Relaxed structures: amorphous Ge10Te48Se42

A learned potential made each cell by melting and quenching, and DFT then relaxed it at 0 K.

A cell of the glass, with its volume free (10 Ge, 42 Se and 48 Te atoms), relaxed in r2SCAN+rVV10:
100
Lattice="15.033 0 0 0 15.033 0 0 0 15.033" pbc="T T T"
Te 11.648 12.217 0.099
Te 0.087 10.617 0.224
Te 2.219 5.012 0.318
Te 8.021 0.127 0.487
Se 7.681 7.674 0.471
Te 6.201 2.631 0.675
Se 11.559 6.249 0.73
Te 8.901 12.294 0.818
Se 12.179 14.583 0.884
Te 2.239 9.339 1.476
Te 9.889 8.108 1.637
Se 0.417 6.063 1.819
Se 4.091 14.597 1.801
Te 1.57 0.994 1.894
Se 14.18 2.125 2.237
Te 6.235 6.483 2.256
Se 0.619 13.746 2.278
Te 7.642 4.162 2.672
Te 13.302 9.899 2.716
Te 5.05 12.076 3.002
Te 5.315 1.36 3.071
Ge 14.906 4.161 3.121
Te 8.52 0.746 3.159
Se 11.159 1.117 3.384
Te 8.624 12.341 3.621
Se 5.778 9.713 3.847
Se 8.225 9.804 3.784
Te 12.424 12.455 3.792
Te 2.26 10.519 3.931
Se 1.983 4.002 4.208
Se 13.115 5.204 4.393
Te 14.906 9.241 4.821
Te 0.005 13.832 4.804
Te 7.846 6.242 5.195
Se 5.144 13.422 5.29
Se 2.269 0.037 5.489
Te 10.74 2.51 5.452
Ge 1.65 2.306 5.836
Te 11.45 7.955 5.933
Te 5.4 5.063 6.019
Se 6.356 2.096 6.094
Se 12.506 11.834 6.252
Se 7.025 12.473 6.287
Ge 13.927 4.599 6.532
Se 14.442 2.268 6.565
Se 4.059 7.228 6.574
Te 10.489 10.397 6.946
Se 0.679 6.068 7.149
Te 9.938 0.526 7.16
Te 5.912 10.342 7.385
Se 3.23 3.064 7.507
Se 8.624 5.448 7.562
Te 1.527 9.709 7.804
Ge 10.802 6.39 7.937
Se 12.267 4.521 8.232
Te 0.718 13.902 8.184
Te 7.218 2.321 8.414
Se 12.06 14.863 8.407
Te 2.726 12.119 8.546
Se 14.206 9.968 8.635
Te 1.644 4.529 8.903
Te 4.896 7.716 8.924
Se 8.462 8.712 8.858
Se 9.746 12.431 9.339
Te 6.283 14.819 9.265
Se 5.963 11.405 9.808
Se 5.361 3.611 9.92
Ge 8.221 10.734 10.107
Te 10.425 7.565 10.237
Se 14.426 13.288 10.348
Ge 12.155 1.088 10.454
Se 14.292 2.095 10.621
Se 10.467 2.769 10.642
Te 8.542 14.288 10.691
Se 2.691 0.198 10.836
Te 6.947 5.291 10.895
Te 2.788 7.028 10.867
Te 14.557 8.847 11.018
Ge 0.371 0.126 11.421
Se 12.432 5.741 11.864
Se 12.998 10.512 12.197
Se 11.653 14.518 12.174
Te 3.479 3.724 12.483
Se 8.566 10.633 12.472
Ge 11.234 3.8 12.655
Te 1.679 11.053 12.732
Te 7.491 3.301 12.799
Te 3.513 8.877 12.777
Te 0.876 5.139 12.933
Te 6.782 12.433 12.884
Te 3.692 1.043 13.04
Se 11.381 9.205 13.362
Se 0.221 0.009 13.776
Ge 12.575 7.164 13.823
Se 14.898 7.557 13.794
Ge 12.913 0.515 13.881
Se 9.364 4.495 13.987
Se 12.792 2.862 14.19
Te 3.393 12.763 14.313
Te 5.378 10.97 14.884

A cell of the glass, with its volume free (10 Ge, 42 Se and 48 Te atoms), relaxed in r2SCAN+rVV10:
100
Lattice="14.8845 0 0 0 14.8845 0 0 0 14.8845" pbc="T T T"
Se 6.391 0.715 0.31
Se 7.91 4.138 0.557
Ge 4.467 10.197 0.787
Te 1.922 1.553 0.857
Se 8.815 9.74 0.91
Te 2.389 7.323 1.084
Se 10.175 1.125 1.245
Ge 9.449 12.036 1.232
Te 3.055 13.993 1.365
Se 5.616 8.234 1.548
Te 14.223 1.016 1.739
Se 11.706 12.512 1.819
Ge 8.032 0.444 2.018
Te 10.431 8.035 2.113
Te 4.71 3.92 2.433
Se 1.105 4.95 2.369
Se 3.121 10.951 2.645
Se 7.891 13.045 2.759
Se 8.804 6.434 2.974
Te 12.824 4.252 3.205
Se 13.315 9.953 3.29
Se 6.505 9.273 3.475
Te 4.383 14.765 3.702
Se 14.719 8.151 3.829
Te 11.418 14.199 3.765
Se 14.272 2.189 3.984
Se 10.612 3.194 4.067
Se 7.667 1.4 4.186
Te 6.758 3.838 4.225
Te 2.585 4.016 4.219
Ge 4.369 9.863 4.361
Se 0.148 13.144 4.59
Te 2.281 1.027 4.921
Se 3.31 7.755 4.86
Te 13.423 6.384 5.142
Ge 13.493 11.404 5.248
Se 11.332 12.404 5.565
Te 5.639 6.874 5.673
Te 11.529 1.828 6.089
Se 10.501 8.136 6.111
Te 9.065 6.037 6.287
Se 4.662 11.099 6.306
Te 8.72 10.001 6.473
Te 1.903 10.427 6.666
Te 1.438 13.2 6.801
Te 4.326 2.912 7.038
Te 9.408 0.275 7.169
Se 14.085 10.222 7.164
Te 0.018 2.041 7.649
Te 0.666 5.785 7.85
Te 4.781 5.554 7.916
Te 7.804 2.264 8.215
Te 7.388 12.981 8.218
Te 4.818 14.044 8.333
Te 12.877 5.21 8.537
Se 7.451 9.1 8.485
Te 13.756 14.505 8.462
Se 8.697 5.954 8.853
Te 10.922 11.12 8.85
Te 2.535 2.043 9.007
Te 12.019 7.877 9.014
Te 3.75 9.398 9.252
Te 9.711 3.758 9.61
Se 11.757 0.578 9.845
Ge 8.764 10.324 10.091
Se 5.466 0.644 10.326
Te 1.931 6.02 10.323
Te 2.003 12.047 10.351
Se 1.698 8.571 10.556
Se 7.59 12.326 10.671
Se 11.815 11.917 11.111
Se 5.572 8.976 11.166
Se 13.102 8.164 11.347
Te 5.881 6.483 11.391
Te 14.193 4.468 11.544
Te 0.544 1.25 11.737
Se 0.217 13.424 11.658
Ge 12.806 1.206 11.889
Se 6.094 3.158 12.131
Se 9.301 9.166 12.095
Ge 11.618 9.816 12.194
Se 9.142 1.443 12.432
Te 4.002 14.775 12.386
Se 12.012 3.371 12.456
Te 4.18 12.066 12.474
Te 3.768 3.743 13.194
Se 4.186 6.275 13.417
Se 12.436 14.534 13.664
Te 8.63 5.989 13.818
Ge 7.478 2.39 13.894
Se 9.006 12.813 13.91
Ge 10.127 0.001 14.027
Te 0.559 4.3 14.026
Se 2.961 9.235 14.114
Te 0.001 10.199 14.137
Te 0.611 12.873 14.253
Se 12.264 10.17 14.445
Te 11.15 6.461 14.672
Se 5.914 11.702 14.654
Te 14.803 6.937 14.815

A cell of the glass, with its volume free (10 Ge, 42 Se and 48 Te atoms), relaxed in r2SCAN+rVV10:
100
Lattice="15.0364 0 0 0 15.0364 0 0 0 15.0364" pbc="T T T"
Te 13.393 1.572 0.053
Ge 14.107 5.601 0.112
Se 6.971 12.679 0.068
Te 10.764 13.85 0.1
Se 14.686 7.911 0.189
Te 3.682 3.979 0.335
Ge 3.582 8.429 0.646
Te 6.231 4.859 0.766
Se 7.833 1.377 1.216
Se 5.835 9.043 1.213
Se 3.663 1.768 1.644
Se 9.312 7.558 1.598
Se 12.771 9.936 1.618
Se 3.984 13.231 2.014
Se 14.923 4.905 2.221
Ge 0.48 7.223 2.311
Te 1.373 13.109 2.641
Se 2.803 7.531 2.691
Te 11.502 11.917 2.653
Te 10.048 5.364 2.828
Te 8.338 13.443 3.01
Se 8.739 9.163 3.186
Ge 6.491 8.373 3.417
Te 11.652 2.406 3.515
Te 2.119 1.905 3.676
Te 13.516 13.457 3.842
Se 6.574 6.078 4.04
Se 14.375 8.413 4.016
Ge 4.862 13.349 4.212
Te 1.989 11.029 4.351
Se 6.783 11.939 4.37
Se 5.822 0.5 4.59
Se 11.482 6.503 4.586
Te 9.45 1.706 5.035
Se 9.797 14.223 4.996
Se 5.185 9.203 5.245
Se 13.095 3.338 5.365
Te 14.703 6.538 5.727
Te 3.967 1.795 5.805
Se 3.326 5.676 5.845
Se 10.416 10.362 5.785
Ge 5.328 6.897 5.887
Se 3.305 12.63 5.881
Te 14.19 11.717 6.01
Te 14.695 1.462 6.287
Te 10.41 6.354 6.873
Te 8.924 8.716 7.028
Te 1.825 7.459 7.145
Te 1.388 3.477 7.163
Te 7.136 0.63 7.443
Te 7.094 4.237 7.375
Te 11.775 11.774 7.472
Se 6.501 6.649 7.953
Te 12.078 14.995 8.028
Se 0.229 9.753 8.065
Te 6.934 11.886 8.223
Se 1.321 14.502 8.243
Te 3.852 14.562 8.645
Se 9.97 3.105 8.773
Te 3.285 10.1 8.851
Te 12.363 2.429 9.326
Te 5.51 2.955 9.346
Se 5.787 9.817 9.343
Se 1.032 4.214 9.6
Te 8.49 1.149 9.848
Se 11.573 9.149 9.884
Se 10.429 14.389 9.897
Ge 13.893 9.694 9.975
Te 0.299 0.423 10.466
Se 14.406 11.995 10.454
Te 3.245 12.584 10.626
Te 7.692 12.799 10.752
Se 5.004 4.965 10.859
Te 2.096 2.359 11.009
Se 11.676 5.325 10.958
Se 14.591 7.946 11.458
Te 7.467 5.433 11.585
Ge 12.246 7.577 11.561
Te 3.31 8.392 11.736
Te 5.711 11.171 12.051
Te 12.99 13.037 12.313
Se 7.801 9.513 12.385
Se 12.702 1.817 12.542
Ge 12.814 4.191 12.724
Te 1.677 10.391 12.896
Te 5.508 1.009 13.024
Se 0.034 4.864 13.103
Se 9.453 0.045 13.183
Te 3.847 13.872 13.185
Te 7.031 7.323 13.508
Se 11.109 7.976 13.63
Se 3.127 6.917 13.915
Te 12.158 10.261 14.11
Te 7.891 3.197 14.354
Ge 7.429 14.919 14.438
Te 9.365 11.524 14.51
Te 14.715 12.689 14.509
Te 0.696 0.229 14.704
Se 11.873 4.808 14.829
Se 3.14 10.67 14.952

A cell of the glass, with its volume free (10 Ge, 42 Se and 48 Te atoms), relaxed in r2SCAN+rVV10:
100
Lattice="14.9564 0 0 0 14.9564 0 0 0 14.9564" pbc="T T T"
Se 3.759 4.816 0.098
Te 4.647 8.943 0.105
Se 1.6 10.415 0.053
Te 8.114 14.427 0.129
Se 0.057 6.843 0.161
Se 11.471 8.544 0.262
Te 7.38 8.747 0.448
Te 12.014 13.397 0.426
Se 0.409 3.086 0.459
Te 6.906 2.398 0.731
Te 12.526 6.298 0.802
Ge 2.703 2.912 1.032
Te 9.609 3.112 1.187
Te 6.015 5.035 1.406
Te 2.182 14.174 1.755
Te 9.263 5.718 2.017
Ge 1.182 10.641 2.453
Se 10.638 13.746 2.536
Se 14.263 9.183 2.643
Se 6.7 11.385 2.609
Se 13.906 0.86 2.81
Se 0.242 12.763 2.761
Se 2.303 6.816 3.014
Se 2.759 2.316 3.321
Se 3.208 10.611 3.687
Se 9.286 9.024 3.776
Te 7.38 13.695 3.844
Se 5.847 7.715 3.905
Ge 12.296 14.657 4.043
Ge 0.301 7.562 4.064
Se 13.575 5.878 4.308
Ge 3.601 8.344 4.301
Ge 7.048 9.76 4.259
Te 0.262 2.844 4.398
Se 9.98 5.181 4.474
Te 5.255 2.167 5.05
Se 5.715 4.647 5.337
Te 13.187 12.532 5.316
Se 11.019 1.223 5.361
Ge 9.711 7.359 5.419
Se 0.728 0.629 5.818
Te 7.755 1.15 5.814
Se 4.03 13.724 5.932
Se 1.866 4.33 5.961
Se 0.757 8.943 5.951
Ge 6.288 12.874 6.047
Te 10.699 11.805 6.218
Se 6.491 10.523 6.449
Te 12.989 2.399 6.645
Ge 12.899 6.206 6.61
Se 2.834 8.005 6.567
Se 11.643 8.206 6.602
Se 7.911 7.214 6.953
Te 2.32 12.3 7.18
Se 11.494 4.398 7.304
Se 7.612 14.15 7.623
Se 1.91 1.382 7.727
Te 4.677 5.162 7.691
Te 0.523 4.08 8.125
Se 14.506 6.483 8.317
Te 7.245 4.094 8.686
Se 9.14 8.038 8.879
Te 11.452 11.547 8.853
Te 14.856 9.839 9.301
Te 8.033 11.721 9.515
Se 11.267 14.026 9.458
Te 5.764 1.781 9.628
Se 2.304 13.192 9.552
Se 9.574 2.684 9.704
Te 0.635 0.421 9.809
Te 2.362 8.676 9.78
Te 5.393 12.63 9.802
Te 6.99 7.919 10.238
Te 13.164 2.508 10.319
Te 3.256 4.965 10.669
Se 7.424 5.488 10.91
Te 12.14 5.52 10.98
Te 9.233 13.762 11.06
Se 11.203 8.081 11.182
Te 14.871 11.709 11.38
Te 4.452 10.713 11.542
Te 4.88 3.032 11.864
Te 8.918 2.685 12.106
Se 11.421 11.748 12.239
Se 1.927 7.965 12.261
Te 4.267 6.962 12.443
Te 2.391 1.091 12.477
Te 6.455 14.179 12.899
Te 13.185 1.956 13.021
Se 13.4 10.604 13.109
Te 14.93 14.653 13.14
Te 10.889 4.528 13.208
Ge 10.132 8.346 13.241
Te 0.717 4.915 13.625
Te 9.384 10.81 13.585
Te 10.644 0.383 13.823
Se 8.312 6.866 13.855
Te 5.647 11.598 13.987
Te 2.614 12.659 14.396
Se 3.761 1.06 14.816

A cell of the glass, with its volume free (10 Ge, 42 Se and 48 Te atoms), relaxed in r2SCAN+rVV10:
100
Lattice="14.9104 0 0 0 14.9104 0 0 0 14.9104" pbc="T T T"
Te 3.136 8.196 0.232
Se 13.004 3.017 0.431
Ge 10.563 10.465 0.498
Se 10.21 12.814 0.695
Se 12.852 10.004 1.006
Te 0.559 7.49 1.108
Te 6.531 10.243 1.093
Se 14.527 14.581 1.099
Te 8.197 5.2 1.392
Se 4.372 11.564 1.456
Se 1.315 13.286 1.935
Te 4.783 1.526 2.002
Te 3.744 4.045 2.123
Se 9.599 8.96 2.109
Te 9.994 2.763 2.519
Te 0.964 3.664 2.489
Ge 11.868 8.709 2.747
Se 0.803 9.4 2.78
Se 12.777 6.501 2.981
Te 5.553 8.357 3.239
Se 12.142 1.427 3.272
Se 11.862 12.449 3.37
Se 8.765 14.719 3.469
Te 6.754 5.184 3.691
Te 2.222 14.519 4.012
Se 3.447 6.703 4.186
Te 8.278 12.257 4.202
Ge 11.005 14.419 4.171
Te 6.539 2.353 4.384
Te 5.624 12.869 4.371
Ge 1.903 8.387 4.645
Se 12.094 9.384 5.025
Te 0.738 3.132 5.175
Ge 13.15 7.244 5.245
Te 12.468 3.554 5.399
Te 14.728 14.74 5.356
Te 14.156 11.998 5.483
Te 6.937 9.125 5.576
Se 3.057 10.261 5.58
Se 9.832 3.28 5.668
Te 9.053 7.395 5.975
Te 4.53 3.202 6.098
Se 0.428 7.263 6.136
Se 11.273 14.464 6.547
Se 12.193 5.793 6.843
Te 5.415 5.74 6.944
Ge 9.863 1.375 7.086
Te 5.384 12.516 7.142
Te 1.316 11.156 7.206
Se 7.542 0.965 7.374
Te 3.228 14.152 7.753
Te 7.977 5.66 7.933
Te 14.574 2.872 8.288
Se 13.218 9.853 8.55
Te 0.025 0.136 8.911
Te 4.314 1.573 9.006
Te 7.487 9.78 9.131
Se 7.784 14.25 9.078
Se 10.806 1.893 9.223
Se 3.312 8.816 9.166
Se 11.143 10.795 9.229
Se 0.055 6.684 9.582
Se 11.699 12.936 9.861
Se 1.468 3.602 9.953
Te 5.596 8.103 10.1
Ge 13.322 8.224 10.295
Te 7.019 3.234 10.438
Te 4.376 12.528 10.461
Te 4.646 4.693 10.633
Se 11.149 7.324 10.606
Te 9.087 0.76 10.815
Se 7.77 11.594 10.99
Te 1.715 12.099 11.052
Ge 14.808 4.936 11.16
Te 1.965 9.328 11.269
Se 12.688 3.913 11.482
Te 0.328 0.449 11.643
Te 3.792 0.665 11.681
Se 8.22 6.691 11.74
Se 12.715 0.35 12.404
Te 12.301 12.786 12.393
Te 8.575 4.267 12.537
Se 13.718 8.981 12.521
Te 5.683 11.221 12.609
Ge 11.538 8.045 12.838
Te 3.791 3.236 12.861
Se 3.557 6.849 13.106
Se 9.993 9.836 13.173
Se 9.389 13.36 13.41
Se 0.398 5.423 13.457
Te 6.975 14.441 13.497
Ge 13.044 4.684 13.72
Se 7.32 7.737 13.731
Te 2.997 11.038 14.205
Se 11.419 6.299 14.471
Se 7.65 1.796 14.556
Se 3.193 0.602 14.728
Te 5.869 5.903 14.689
Te 0.883 1.69 14.835
Te 10.324 1.963 14.761

A cell of the glass, with its volume free (10 Ge, 42 Se and 48 Te atoms), relaxed in r2SCAN+rVV10:
100
Lattice="15.0838 0 0 0 15.0838 0 0 0 15.0838" pbc="T T T"
Te 2.881 9.93 0.065
Se 6.114 1.949 0.186
Te 1.42 12.278 0.304
Se 2.382 1.734 0.406
Se 12.023 0.108 0.749
Te 9.755 7.93 0.665
Se 2.53 5.364 0.833
Te 5.666 11.798 0.833
Te 14.614 0.161 1.121
Ge 9.065 3.739 1.435
Te 8.188 1.269 1.515
Se 11.464 3.791 1.595
Se 6.006 6.287 1.771
Te 12.005 6.912 1.946
Ge 2.567 3.366 2.119
Te 12.065 12.417 2.102
Te 4.682 14.212 2.145
Se 2.224 6.896 2.586
Se 0.515 12.15 2.693
Se 8.46 5.1 3.29
Ge 4.491 7.344 3.252
Se 4.84 9.733 3.303
Te 9.594 12.99 3.314
Se 0.503 3.466 3.391
Se 12.761 8.903 3.365
Se 4.423 2.9 3.52
Te 0.254 1.02 3.772
Te 7.357 9.638 3.829
Se 2.141 12.906 4.305
Te 6.3 13.838 4.305
Se 9.958 0.216 4.364
Se 1.212 9.18 4.388
Te 10.733 9.696 4.684
Te 10.105 3.804 4.862
Se 13.298 13.452 4.885
Se 5.174 6.457 5.374
Te 3.741 4.357 5.555
Ge 2.012 10.982 5.71
Te 12.301 6.061 5.939
Ge 11.808 14.983 5.905
Se 12.785 2.078 5.994
Te 1.062 7.418 6.226
Te 13.358 11.058 6.189
Te 10.128 7.574 6.516
Te 7.775 10.183 6.508
Te 4.677 13.31 6.537
Se 8.691 12.642 6.566
Se 4.105 10.706 6.738
Se 5.166 1.2 6.893
Te 8.451 4.18 7.031
Te 13.688 8.148 7.32
Te 2.62 1.055 7.448
Se 0.516 11.258 7.526
Te 8.337 1.469 7.894
Se 11.317 14.207 8.118
Se 0.268 4.924 8.244
Se 14.905 14.907 8.307
Te 12.31 3.044 8.441
Te 2.751 5.35 8.73
Te 8.333 13.401 9.049
Se 5.992 6.326 9.101
Ge 12.849 0.622 9.204
Te 4.44 8.48 9.24
Te 5.785 2.22 9.271
Te 5.964 12.174 9.642
Te 2.883 2.647 9.678
Se 13.473 11.717 10.108
Se 2.342 12.465 10.062
Ge 0.143 13.393 10.143
Te 8.546 8.881 10.166
Ge 14.526 5.982 10.276
Te 9.788 2.23 10.374
Te 11.923 6.016 10.353
Se 0.339 8.148 10.534
Te 7.349 6.308 11.25
Se 12.197 3.644 11.321
Se 12.704 0.346 11.587
Se 10.689 9.332 11.615
Te 7.14 10.816 11.763
Te 4.03 9.082 11.899
Te 5.553 3.999 11.997
Se 0.022 4.591 12.144
Te 0.085 14.867 12.265
Se 8.605 1.106 12.403
Ge 1.811 7.733 12.373
Se 2.733 12.926 12.39
Se 2.251 5.379 12.456
Te 13.397 11.157 12.546
Te 4.368 14.787 13.035
Te 10.815 7.325 13.179
Se 11.455 12.743 13.255
Ge 7.335 2.848 13.437
Te 6.569 13.271 13.716
Se 8.617 4.66 14.355
Se 0.842 8.457 14.412
Te 11.858 2.408 14.578
Te 5.388 7.464 14.669
Se 7.059 9.372 14.772
Te 14.926 2.541 14.87
Se 10.873 11.386 15.057
